Relaxed surfaces of Zr2C (R-3m)

Miller indices refer to the conventional cell with roughly a = 3.3 Å, c = 16.1 Å. A slab's termination, or an adsorbate's site, needn't be the most stable one. Unless it was free, the lattice is the bulk crystal's, which may come from another functional.

A (10-14) slab (7 C and 14 Zr atoms), relaxed in r2SCAN:
21
Lattice="3.3394 0 0 0 6.6248 0 0 0 29.2203" pbc="T T F"
C 1.67 4.963 7.534
Zr 0 3.433 7.695
Zr 0 6.512 7.671
Zr 1.67 1.559 9.94
Zr 1.67 5.012 9.885
C 0 6.617 9.92
Zr 0 0.103 12.204
C 1.67 1.69 12.248
Zr 0 3.264 12.318
Zr 1.67 1.788 14.553
C 0 3.367 14.61
Zr 1.67 4.945 14.667
Zr 0 3.469 16.902
Zr 0 0.006 17.016
C 1.67 5.043 16.973
C 0 0.116 19.3
Zr 1.67 1.721 19.335
Zr 1.67 5.174 19.28
Zr 0 0.221 21.55
Zr 0 3.3 21.526
C 1.67 1.77 21.686

A (0001) slab (3 C and 6 Zr atoms), relaxed in r2SCAN:
9
Lattice="3.3394 0 0 -1.6697 2.892 0 0 0 28.2775" pbc="T T F"
Zr 0 0 7.522
C 0 1.928 8.732
Zr 1.67 0.964 10.015
Zr 0 1.928 12.884
C 1.67 0.964 14.139
Zr 0 0 15.393
Zr 1.67 0.964 18.262
C 0 0 19.545
Zr 0 1.928 20.755

A (10-11) slab (5 C and 10 Zr atoms), relaxed in r2SCAN:
15
Lattice="3.3394 0 0 -1.6697 5.4726 0 0 0 27.8438" pbc="T T F"
Zr 0 4.224 7.637
C 0 0.1 8.16
Zr 1.67 1.45 8.979
Zr 1.67 4.579 10.321
C 1.67 0.531 11.084
Zr 0 1.909 11.803
Zr 0 5.094 13.176
C 0 1.019 13.922
Zr 1.67 2.416 14.668
Zr 0 0.129 16.041
C 1.67 1.507 16.76
Zr 0 2.931 17.523
Zr 1.67 0.588 18.865
C 0 1.938 19.684
Zr 1.67 3.286 20.206

A (1 0 -1 10) slab (10 C and 20 Zr atoms), relaxed in r2SCAN:
30
Lattice="3.3394 0 0 0 11.043 0 0 0 28.9418" pbc="T T F"
Zr 0 5.822 7.597
C 1.67 4.413 8.134
Zr 0 3.062 8.916
Zr 1.67 8.355 8.913
C 0 6.953 9.532
Zr 1.67 5.474 10.234
Zr 0 10.959 10.336
C 1.67 9.492 10.884
Zr 0 8.034 11.56
Zr 1.67 2.398 11.727
C 0 0.929 12.369
Zr 1.67 10.524 12.97
Zr 0 4.923 13.148
C 1.67 3.466 13.768
Zr 0 2.01 14.391
Zr 1.67 7.453 14.551
C 0 5.998 15.173
Zr 1.67 4.54 15.794
Zr 0 9.982 15.972
C 1.67 8.534 16.573
Zr 0 7.066 17.215
Zr 1.67 1.429 17.382
C 0 11.014 18.058
Zr 1.67 9.547 18.606
Zr 0 3.99 18.708
C 1.67 2.51 19.41
Zr 0 1.108 20.029
Zr 1.67 6.402 20.026
C 0 5.05 20.808
Zr 1.67 3.641 21.344

A (10-17) slab (9 C and 18 Zr atoms), relaxed in r2SCAN:
27
Lattice="3.3394 0 0 -1.6697 8.6345 0 0 0 30.1879" pbc="T T F"
Zr 0 7.466 7.582
C 1.67 5.977 7.873
Zr 0 4.516 8.424
Zr 0 1.146 9.317
C 0 8.26 9.661
Zr 1.67 6.692 10.116
Zr 1.67 3.389 11.098
C 0 1.845 11.492
Zr 1.67 0.315 11.859
Zr 0 5.657 12.922
C 1.67 4.119 13.284
Zr 0 2.583 13.666
Zr 1.67 7.909 14.715
C 0 6.374 15.094
Zr 1.67 4.84 15.473
Zr 1.67 1.532 16.522
C 1.67 8.63 16.904
Zr 0 7.092 17.266
Zr 0 3.799 18.329
C 1.67 2.269 18.695
Zr 0 0.725 19.09
Zr 1.67 6.056 20.072
C 0 4.489 20.527
Zr 1.67 2.969 20.87
Zr 0 8.233 21.764
C 1.67 6.772 22.315
Zr 0 5.283 22.606

A (20-25) slab (10 C and 20 Zr atoms), relaxed in r2SCAN:
30
Lattice="3.3394 0 0 -1.6697 11.803 0 0 0 27.6168" pbc="T T F"
Zr 0 3.972 7.597
C 1.67 5.421 7.78
Zr 0 6.911 8.312
Zr 0 10.278 9.034
C 1.67 11.791 9.169
Zr 1.67 1.499 9.549
Zr 1.67 4.917 10.097
C 0 6.472 10.521
Zr 1.67 8.008 10.857
Zr 1.67 11.432 11.497
C 1.67 1.203 11.83
Zr 0 2.709 12.191
Zr 0 6.12 12.759
C 1.67 7.664 13.145
Zr 0 9.198 13.523
Zr 1.67 0.837 14.094
C 0 2.371 14.472
Zr 1.67 3.915 14.858
Zr 1.67 7.326 15.426
C 0 8.832 15.787
Zr 1.67 10.406 16.12
Zr 0 2.026 16.759
C 1.67 3.563 17.096
Zr 0 5.118 17.52
Zr 0 8.536 18.068
C 1.67 10.047 18.448
Zr 0 11.56 18.583
Zr 1.67 3.124 19.305
C 0 4.613 19.837
Zr 1.67 6.063 20.02

A (21-37) slab (11 C and 22 Zr atoms), relaxed in r2SCAN:
33
Lattice="7.4189 0 0 -2.158 7.0981 0 0 0 25.292" pbc="T T F"
Zr 6.673 0.761 7.617
C -0.563 2.858 7.826
Zr -0.607 5.045 8.051
Zr 1.479 2.836 8.599
C 1.494 5.132 8.685
Zr 3.661 0.242 8.999
Zr 3.637 5.144 9.48
C 5.851 0.351 9.617
Zr 5.984 2.645 9.917
Zr 0.643 0.284 10.427
C 0.74 2.588 10.705
Zr 0.832 4.889 10.937
Zr 2.912 2.564 11.456
C 3.02 4.852 11.656
Zr 5.259 0.047 11.838
Zr 5.166 4.815 12.441
C 0 0 12.646
Zr 0.095 2.283 12.851
Zr 0.002 7.051 13.454
C 2.241 2.246 13.636
Zr 2.349 4.534 13.836
Zr 4.429 2.209 14.355
C 4.521 4.51 14.587
Zr 4.618 6.814 14.865
Zr -0.723 4.453 15.375
C -0.59 6.747 15.675
Zr 1.624 1.954 15.812
Zr 1.6 6.856 16.293
C 3.767 1.966 16.607
Zr 3.782 4.262 16.693
Zr 5.868 2.053 17.241
C 5.824 4.24 17.466
Zr -1.412 6.337 17.675

A (0 1 -1 11) slab (10 C and 20 Zr atoms), relaxed in r2SCAN with the first 11 atoms held:
30
Lattice="3.3394 0 0 1.6697 11.8938 0 0 0 28.584" pbc="T T F"
Zr 3.339 10.603 11.915
Zr 1.67 3.453 12.739
C 1.67 5.739 12.982
Zr 1.67 8.025 13.225
Zr 3.339 0.875 14.049
C 3.339 3.161 14.292
Zr 3.339 5.447 14.535
Zr 3.339 10.191 15.359
C 1.67 0.583 15.602
Zr 1.67 2.868 15.845
Zr 1.67 7.612 16.669
Zr 3.339 1.909 7.698
Zr 3.339 11.289 8.835
C 1.67 1.613 9.181
Zr 1.67 3.864 9.291
Zr 1.67 8.585 10.124
C 1.67 10.874 10.337
Zr 3.339 1.302 10.701
Zr 3.339 5.998 11.44
C 3.339 8.305 11.618
C 1.67 9.912 16.942
Zr 3.339 0.308 17.134
Zr 3.339 5.058 17.946
C 3.339 7.354 18.246
Zr 3.339 9.643 18.452
Zr 1.67 2.359 19.436
C 1.67 4.774 19.548
Zr 1.67 7.053 19.749
C 3.339 2.515 20.683
Zr 3.339 4.519 21.037

A (31-42) slab (13 C and 26 Zr atoms), relaxed in r2SCAN:
39
Lattice="5.7216 0 0 1.8236 11.3918 0 0 0 25.3949" pbc="T T F"
Zr 3.985 1.288 7.751
C 0.059 0.127 8.041
Zr 3.496 10.137 8.259
Zr 3.055 4.391 8.424
C 4.797 3.112 8.705
Zr 2.048 7.471 9.116
Zr 0.896 1.833 9.195
C 3.812 6.171 9.462
Zr 6.654 10.655 9.914
Zr 5.624 4.852 9.962
C 2.826 9.284 10.199
Zr 4.653 7.915 10.692
Zr 3.874 2.331 10.752
C 5.749 0.996 11.118
Zr 2.904 5.404 11.509
Zr 3.654 11.023 11.492
C 4.758 4.093 11.948
Zr 1.964 8.492 12.201
Zr 0.847 2.746 12.342
C 3.773 7.164 12.697
Zr 4.875 0.19 13.053
Zr 5.581 5.837 13.194
C 2.787 10.235 13.447
Zr 3.891 3.306 13.903
Zr 4.641 8.924 13.886
C 5.694 1.94 14.277
Zr 1.847 0.606 14.643
Zr 2.893 6.414 14.703
C 4.719 5.045 15.196
Zr 1.921 9.477 15.433
Zr 0.891 3.673 15.481
C 3.733 8.157 15.933
Zr 4.825 1.104 16.2
Zr 5.497 6.858 16.279
C 2.748 11.216 16.69
Zr 4.49 9.937 16.971
Zr 4.049 4.191 17.136
C 5.663 2.809 17.354
Zr 1.737 1.649 17.644

A (13-41) slab (13 C and 26 Zr atoms), relaxed in r2SCAN:
39
Lattice="7.4189 0 0 -0.8482 8.7534 0 0 0 25.8055" pbc="T T F"
Zr 3.045 2.888 7.754
C 5.087 2.464 8.248
Zr 0.845 5.183 8.426
Zr 7.181 2.049 8.698
C 2.95 4.739 8.877
Zr 6.081 7.544 9.129
Zr 5.079 4.259 9.565
C 0.71 6.988 9.682
Zr 4.478 1.143 9.946
Zr 2.83 6.477 10.349
C 6.719 0.628 10.389
Zr 2.236 3.392 10.731
Zr 1.448 0.068 11.088
C 4.444 2.939 11.326
Zr -0.011 5.728 11.537
Zr 6.591 2.384 11.916
C 2.165 5.249 12.142
Zr 5.181 8.072 12.213
Zr 4.307 4.724 12.731
C -0.097 7.552 12.903
Zr 3.767 1.627 13.075
Zr 2.044 7.033 13.593
C 5.908 1.102 13.664
Zr 1.482 3.967 13.89
Zr 0.666 0.623 14.269
C 3.63 3.413 14.48
Zr 6.626 6.283 14.717
Zr 5.838 2.959 15.074
C 1.354 5.723 15.416
Zr 4.395 8.628 15.457
Zr 3.596 5.208 15.859
C 6.515 8.116 16.123
Zr 2.995 2.092 16.241
Zr 1.144 7.561 16.676
C 5.124 1.612 16.929
Zr 0.893 4.303 17.107
Zr 7.228 1.168 17.38
C 2.987 3.887 17.557
Zr 5.029 3.464 18.051

A (1 1 -2 15) slab (12 C and 24 Zr atoms), relaxed in r2SCAN:
36
Lattice="5.7839 0 0 -0.964 9.9356 0 0 0 27.0617" pbc="T T F"
Zr 0.154 2.227 7.685
Zr 2.843 0.805 8.478
C 1.929 2.799 8.666
Zr 4.807 9.435 9.31
C 4.806 1.579 9.453
Zr 3.733 3.594 9.577
Zr 1.956 7.947 10.231
C 1.924 0.093 10.364
Zr 0.952 2.212 10.6
Zr 4.806 6.538 11.166
C 3.854 8.628 11.24
Zr 3.863 0.8 11.425
Zr 1.94 5.158 12.027
C 0.972 7.235 12.131
Zr -0.006 9.318 12.32
Zr 4.796 3.762 12.916
C 3.853 5.858 13.096
Zr 2.889 7.944 13.225
Zr 1.931 2.336 13.836
C 0.967 4.422 13.966
Zr 0.024 6.518 14.145
Zr 4.826 0.962 14.742
C 3.848 3.045 14.931
Zr 2.88 5.123 15.034
Zr 0.957 9.48 15.637
C 0.966 1.652 15.822
Zr 0.014 3.743 15.896
Zr 3.868 8.068 16.462
C 3.86 0.252 16.697
Zr 2.864 2.333 16.831
Zr 1.087 6.686 17.484
C 0.014 8.701 17.609
Zr 0.013 0.845 17.752
C 2.891 7.481 18.396
Zr 1.976 9.475 18.584
Zr 4.666 8.053 19.377

A (0 1 -1 11) slab (10 C and 20 Zr atoms), relaxed in r2SCAN:
30
Lattice="3.3394 0 0 1.6697 11.8938 0 0 0 29.8938" pbc="T T F"
Zr 3.336 1.595 7.611
Zr 3.336 11.131 8.785
C 1.666 1.565 9.031
Zr 1.666 8.603 10.139
C 1.666 10.848 10.353
Zr 3.336 1.256 10.595
Zr 3.337 6.006 11.452
C 3.336 8.291 11.651
Zr 3.336 10.601 11.908
Zr 1.669 3.445 12.789
C 1.668 5.736 12.955
Zr 1.667 8.029 13.229
Zr 3.34 0.894 14.017
C 3.339 3.178 14.333
Zr 3.337 5.465 14.552
Zr 3.341 10.172 15.341
C 1.67 0.565 15.56
Zr 1.669 2.85 15.877
Zr 1.673 7.608 16.665
C 1.672 9.902 16.939
Zr 3.34 0.298 17.105
Zr 3.343 5.036 17.986
C 3.342 7.346 18.243
Zr 3.342 9.631 18.442
Zr 1.673 2.488 19.299
C 1.673 4.79 19.541
Zr 1.673 7.034 19.755
C 3.343 2.178 20.863
Zr 3.343 4.506 21.109
Zr 1.673 2.149 22.282

A (01-18) slab (18 C and 36 Zr atoms), relaxed in r2SCAN:
54
Lattice="6.6787 0 0 0 9.4071 0 0 0 29.9048" pbc="T T F"
Zr 3.338 7.108 7.702
Zr 6.677 7.073 7.683
C 6.676 9.152 7.727
Zr 1.661 9.376 9.017
Zr 5.014 9.377 9.018
C 1.663 7.051 9.166
C 5.012 7.05 9.167
Zr 1.688 4.738 9.25
Zr 4.988 4.738 9.251
C 6.678 4.635 10.763
C 3.338 4.664 10.795
Zr 6.677 6.934 10.773
Zr 3.338 6.997 10.751
Zr 6.678 2.348 10.91
Zr 3.339 2.365 10.927
Zr 1.659 4.603 12.394
Zr 5.018 4.602 12.395
Zr 1.67 0.002 12.538
Zr 5.008 0.003 12.538
C 1.667 2.301 12.486
C 5.011 2.301 12.488
Zr 0.001 2.219 14.055
Zr 3.338 2.222 14.057
C 0 9.329 14.12
C 3.339 9.332 14.121
Zr 3.34 7.038 14.201
Zr 6.678 7.032 14.199
Zr 1.669 9.253 15.704
Zr 5.01 9.258 15.706
Zr 1.671 4.661 15.848
Zr 5.008 4.665 15.849
C 1.67 6.959 15.784
C 5.009 6.961 15.785
C 3.342 4.583 17.419
C 6.677 4.583 17.417
Zr 0.001 6.881 17.366
Zr 3.339 6.882 17.367
Zr 3.35 2.281 17.511
Zr 6.67 2.282 17.51
Zr 1.67 4.519 18.978
Zr 5.01 4.536 18.995
C 1.671 2.22 19.11
C 5.01 2.249 19.142
Zr 5.01 9.357 19.132
Zr 1.671 9.294 19.154
Zr 0.021 2.146 20.654
Zr 3.321 2.146 20.654
C 3.346 9.24 20.739
C 6.676 9.24 20.738
Zr 3.348 6.915 20.887
Zr 6.674 6.914 20.887
C 5.012 7.139 22.178
Zr 1.671 9.183 22.203
Zr 5.011 9.218 22.222

A (12-32) slab (10 C and 20 Zr atoms), relaxed in r2SCAN:
30
Lattice="6.6248 0 0 -1.575 7.2497 0 0 0 25.8065" pbc="T T F"
Zr 3.266 2.406 7.739
C 3.317 4.505 8.197
Zr 3.292 6.653 8.635
Zr -0.057 7.072 8.6
C 1.636 1.958 9.082
Zr 1.755 4.156 9.724
Zr 4.912 4.217 9.728
C 4.995 6.503 10.111
Zr 0.064 1.478 10.706
Zr 3.257 1.557 10.762
C 3.344 3.823 11.313
Zr 3.49 6.058 11.842
Zr -0.015 6.172 11.78
C 1.64 1.149 12.363
Zr 1.781 3.369 12.899
Zr 4.952 3.477 12.908
C 5.093 5.697 13.443
Zr 0.123 0.675 14.027
Zr 3.243 0.788 13.965
C 3.389 3.023 14.493
Zr 3.476 5.29 15.044
Zr 0.044 5.368 15.1
C 1.738 0.344 15.695
Zr 1.821 2.629 16.078
Zr 4.978 2.69 16.083
C 5.097 4.889 16.725
Zr 3.441 0.193 17.171
Zr -1.41 7.024 17.206
C 3.416 2.342 17.61
Zr 3.467 4.44 18.068

A (1 1 -2 12) slab (20 C and 40 Zr atoms), relaxed in r2SCAN:
60
Lattice="5.7839 0 0 -1.928 17.161 0 0 0 25.4825" pbc="T T F"
Zr 2.9 6.669 7.72
Zr -0.836 14.918 7.687
C -1.582 16.867 7.731
Zr 2.042 0.605 8.437
Zr -0.118 5.365 8.614
C 4.781 7.426 8.551
C 0.992 15.685 8.585
Zr 3.822 9.409 8.709
Zr 1.963 13.585 8.76
Zr 2.917 16.536 9.425
Zr 2.817 4.043 9.579
C 1.831 6.092 9.554
Zr 0.848 8.175 9.574
C 3.882 14.447 9.59
Zr -0.907 12.36 9.812
Zr -0.044 2.647 10.586
C 4.767 4.737 10.552
Zr 3.772 6.878 10.629
C 1.025 13.167 10.719
Zr 0.037 15.256 10.658
Zr 2.015 11.104 10.873
Zr 2.821 1.335 11.604
C 1.864 3.447 11.575
Zr 0.906 5.534 11.563
Zr 2.943 14.021 11.682
Zr -0.908 9.85 11.881
C 3.922 11.953 11.863
C 4.763 2.116 12.579
Zr 3.81 4.196 12.562
Zr 5.699 0.015 12.699
Zr 0.085 12.73 12.784
Zr 1.974 8.55 12.921
C 1.021 10.629 12.904
C 1.861 0.793 13.62
Zr 0.908 2.895 13.602
Zr 0.913 15.885 13.8
Zr 4.878 7.211 13.92
C 3.92 9.298 13.907
Zr 2.963 11.41 13.879
Zr 3.769 1.642 14.61
Zr 3.819 14.651 14.824
C 2.831 16.739 14.763
Zr 2.012 5.867 14.853
C 1.017 8.008 14.93
Zr 0.044 10.099 14.897
Zr 0.907 0.386 15.67
Zr 4.936 4.57 15.908
C 3.953 6.653 15.928
Zr 2.967 8.703 15.903
C -0.026 15.46 15.893
Zr 0.939 13.371 16.058
Zr 1.893 16.321 16.723
Zr 1.962 3.336 16.773
C 1.003 5.319 16.932
Zr 0.118 7.381 16.868
C 2.864 14.222 16.897
Zr 3.742 12.14 17.046
Zr 2.884 6.076 17.763
C -0.346 13.039 17.751
Zr -1.092 14.988 17.795

A (2 1 -3 13) slab (26 C and 52 Zr atoms), relaxed in r2SCAN:
78
Lattice="8.8351 0 0 -3.7865 14.3464 0 0 0 25.6714" pbc="T T F"
C -3.338 14.235 7.733
Zr -0.546 5.373 7.881
Zr -2.346 12.395 7.85
Zr 2.066 1.084 8.136
C 1.266 6.509 8.303
Zr 0.034 8.342 8.314
C -0.529 13.534 8.342
Zr 2.456 4.623 8.651
Zr 0.684 11.642 8.717
Zr 5.024 0.343 9.032
Zr 3.048 7.616 9.043
C 4.354 5.767 9.127
C 2.508 12.833 9.195
Zr 5.57 3.848 9.424
Zr 3.768 10.939 9.503
Zr 4.414 14.022 9.572
Zr 6.233 6.909 9.714
C 7.489 5.003 9.896
C -3.146 12.125 9.912
Zr -0.032 3.158 10.159
Zr -1.838 10.258 10.271
Zr 0.557 6.259 10.582
Zr -1.214 13.353 10.611
C 1.844 4.322 10.795
C 0.033 11.447 10.873
Zr 3.114 2.409 10.985
Zr 1.302 9.54 11.097
Zr 3.731 5.512 11.36
Zr 1.913 12.638 11.41
C 5.011 3.593 11.575
C 3.202 10.742 11.669
Zr 6.273 1.673 11.818
Zr 4.469 8.837 11.92
Zr 6.922 4.764 12.107
Zr 5.094 11.926 12.165
C -0.663 2.857 12.354
C -2.479 10.029 12.483
Zr 0.579 0.943 12.622
Zr -1.233 8.109 12.711
Zr 1.233 4.027 12.96
Zr -0.579 11.194 13.049
C 2.479 2.108 13.188
C 0.663 9.279 13.318
Zr 3.742 0.211 13.507
Zr 1.913 7.372 13.564
Zr 4.366 3.3 13.751
Zr 2.562 10.464 13.853
C 5.633 1.395 14.003
C 3.824 8.543 14.096
Zr 5.104 6.624 14.311
Zr 3.136 13.845 14.262
Zr 7.533 2.596 14.574
Zr 5.721 9.727 14.687
C -0.033 0.689 14.799
C -1.844 7.815 14.876
Zr -0.557 5.878 15.089
Zr -2.573 13.13 15.06
Zr 1.838 1.879 15.401
Zr 0.032 8.978 15.513
C 3.146 0.012 15.759
C 1.346 7.134 15.776
Zr 2.602 5.228 15.957
Zr 0.635 12.461 16.099
Zr 5.067 1.197 16.169
Zr 3.266 8.289 16.247
C 4.481 6.37 16.545
C 2.54 13.65 16.477
Zr 5.787 4.52 16.628
Zr 3.811 11.794 16.64
Zr 8.151 0.495 16.955
Zr 6.379 7.514 17.02
C -3.258 12.949 17.329
Zr -0.034 3.794 17.357
C -1.266 5.628 17.368
Zr -2.066 11.053 17.535
Zr 0.546 6.763 17.79
Zr -1.441 14.088 17.821
C -0.448 12.248 17.939

A (1 1 -2 15) slab (12 C and 24 Zr atoms), relaxed in r2SCAN:
36
Lattice="5.7839 0 0 -0.964 9.9356 0 0 0 25.2512" pbc="T T F"
Zr 0.013 2.35 7.59
C 5.021 4.38 7.813
Zr 4.124 6.281 7.916
Zr 2.843 0.847 8.434
C 1.866 2.864 8.587
Zr 1.023 4.959 8.948
Zr 4.799 9.368 9.306
C 4.779 1.521 9.386
Zr 3.77 3.634 9.575
Zr 1.957 7.929 10.165
C 1.918 0.079 10.304
Zr 0.924 2.175 10.579
Zr 4.812 6.56 11.116
C 3.865 8.663 11.259
Zr 3.839 0.801 11.397
Zr 1.927 5.149 12.062
C 0.977 7.247 12.156
Zr 0.024 9.32 12.303
Zr 4.796 3.766 12.948
C 3.843 5.839 13.095
Zr 2.892 7.937 13.189
Zr 1.945 2.349 13.855
C 0.955 4.423 13.992
Zr 0.008 6.526 14.135
Zr 4.86 0.975 14.672
C 3.866 3.072 14.948
Zr 2.863 5.157 15.086
Zr 1.05 9.452 15.676
C 1.005 1.63 15.866
Zr 0.021 3.718 15.945
Zr 3.797 8.127 16.303
C 3.918 0.286 16.665
Zr 2.941 2.303 16.817
Zr 0.696 6.805 17.335
C -0.201 8.706 17.438
Zr -0.013 0.801 17.661

A (01-15) slab (14 C and 28 Zr atoms), relaxed in r2SCAN:
42
Lattice="6.6787 0 0 1.6697 7.2285 0 0 0 30.0865" pbc="T T F"
C 1.671 6.966 7.734
Zr 1.671 4.923 8.21
Zr 5.003 4.95 8.241
Zr 1.648 0.291 8.935
Zr 5.028 0.287 8.932
C 3.334 5.308 9.644
C 6.682 5.306 9.637
Zr 3.355 3.078 10.297
Zr 6.663 3.075 10.297
Zr 1.665 5.578 11.242
Zr 5.014 5.631 11.209
C 1.668 3.372 11.835
C 5.012 3.396 11.849
Zr 1.67 1.157 12.4
Zr 5.009 1.163 12.395
Zr 3.339 3.67 13.385
Zr 6.68 3.667 13.385
C 3.341 1.441 13.964
C 6.678 1.438 13.963
Zr 1.67 6.453 14.57
Zr 5.009 6.456 14.569
Zr 1.67 1.734 15.517
Zr 5.009 1.731 15.517
C 3.34 6.749 16.124
C 6.677 6.746 16.122
Zr 3.338 4.52 16.701
Zr 6.679 4.517 16.702
Zr 1.669 7.03 17.687
Zr 5.009 7.024 17.691
C 5.006 4.791 18.238
C 1.671 4.815 18.251
Zr 1.674 2.609 18.844
Zr 5.004 2.556 18.877
Zr 3.355 5.112 19.79
Zr 6.663 5.11 19.79
C 3.336 2.881 20.449
C 6.684 2.879 20.442
Zr 3.321 0.672 21.154
Zr 6.7 0.667 21.152
Zr 5.015 3.237 21.845
Zr 1.668 3.264 21.877
C 1.669 1.221 22.352

A (0 2 -2 13) slab (11 C and 22 Zr atoms), relaxed in r2SCAN with the first 14 atoms held:
33
Lattice="3.3394 0 0 1.6697 16.5265 0 0 0 26.0043" pbc="T T F"
C 3.339 0.588 10.963
Zr 1.67 14.836 11.271
Zr 1.67 10.033 11.598
C 1.67 7.755 11.906
Zr 1.67 5.477 12.213
Zr 1.67 0.673 12.541
C 3.339 14.922 12.848
Zr 3.339 12.644 13.156
Zr 3.339 7.84 13.483
C 3.339 5.562 13.791
Zr 3.339 3.284 14.099
Zr 1.67 15.007 14.426
C 1.67 12.729 14.734
Zr 1.67 10.451 15.041
Zr 3.339 2.797 7.687
Zr 1.67 9.804 8.55
Zr 1.67 5.061 8.787
C 1.67 2.828 9.19
Zr 1.67 0.576 9.403
Zr 3.339 12.155 9.629
C 3.339 9.931 10.044
Zr 3.339 7.66 10.343
Zr 3.339 2.898 10.743
Zr 1.67 5.685 15.332
C 1.67 3.411 15.73
Zr 1.67 1.06 16.237
Zr 3.339 12.873 16.269
C 3.339 10.58 16.664
Zr 3.339 8.203 17.125
Zr 3.339 3.574 17.215
C 3.339 1.532 17.395
Zr 1.67 10.691 18.159
C 1.67 8.658 18.298

A (1 1 -2 12) slab (10 C and 20 Zr atoms), relaxed in r2SCAN:
30
Lattice="5.7839 0 0 1.928 8.5805 0 0 0 26.3829" pbc="T T F"
Zr 5.933 2.581 7.671
Zr 2.851 1.252 8.616
C 1.938 3.247 8.577
Zr 3.737 4.148 9.408
C 4.807 2.122 9.49
Zr 0.015 0.026 9.59
C 1.93 0.773 10.574
Zr 0.952 2.898 10.567
Zr 4.819 7.251 10.699
Zr 3.875 1.57 11.543
C 6.756 8.047 11.59
Zr 1.939 5.975 11.695
Zr 0.957 0.285 12.593
Zr 4.796 4.676 12.715
C 3.853 6.784 12.682
C 6.75 5.445 13.701
Zr 5.808 7.553 13.668
Zr 1.935 3.363 13.79
Zr 2.881 6.254 14.688
Zr 4.801 2.078 14.84
C 3.848 4.182 14.793
Zr 5.785 4.977 15.684
Zr 1.94 0.75 15.816
C 0.962 2.875 15.809
Zr 2.877 3.622 16.793
C 3.869 1.526 16.893
Zr 6.867 8.081 16.975
C 0.954 0.401 17.806
Zr 5.825 2.396 17.767
Zr 2.743 1.067 18.712

A (21-31) slab (10 C and 20 Zr atoms), relaxed in r2SCAN:
30
Lattice="5.7216 0 0 2.7981 8.3374 0 0 0 25.3732" pbc="T T F"
Zr 3.947 1.256 7.721
C 5.727 0.064 7.923
Zr 4.434 7.027 8.021
Zr 2.991 4.294 8.629
C 4.739 2.967 8.852
Zr 0.871 1.652 9.214
Zr 7.602 7.382 9.727
C 3.763 5.994 9.886
Zr 5.596 4.61 10.217
Zr 3.868 2.023 10.83
C 5.728 0.669 11.071
Zr 4.61 7.615 11.315
Zr 2.922 5.038 11.827
C 4.754 3.683 12.151
Zr 0.849 2.304 12.43
Zr 7.671 8.04 12.943
C 3.765 6.661 13.222
Zr 5.598 5.305 13.546
Zr 3.91 2.729 14.058
C 5.716 1.337 14.302
Zr 4.652 8.32 14.543
Zr 2.923 5.734 15.156
C 4.757 4.35 15.487
Zr 6.64 2.962 15.647
Zr 4.85 0.354 16.159
C 3.78 7.376 16.521
Zr 5.528 6.049 16.745
Zr 4.085 3.317 17.352
C 5.717 1.942 17.451
Zr 1.774 0.75 17.653
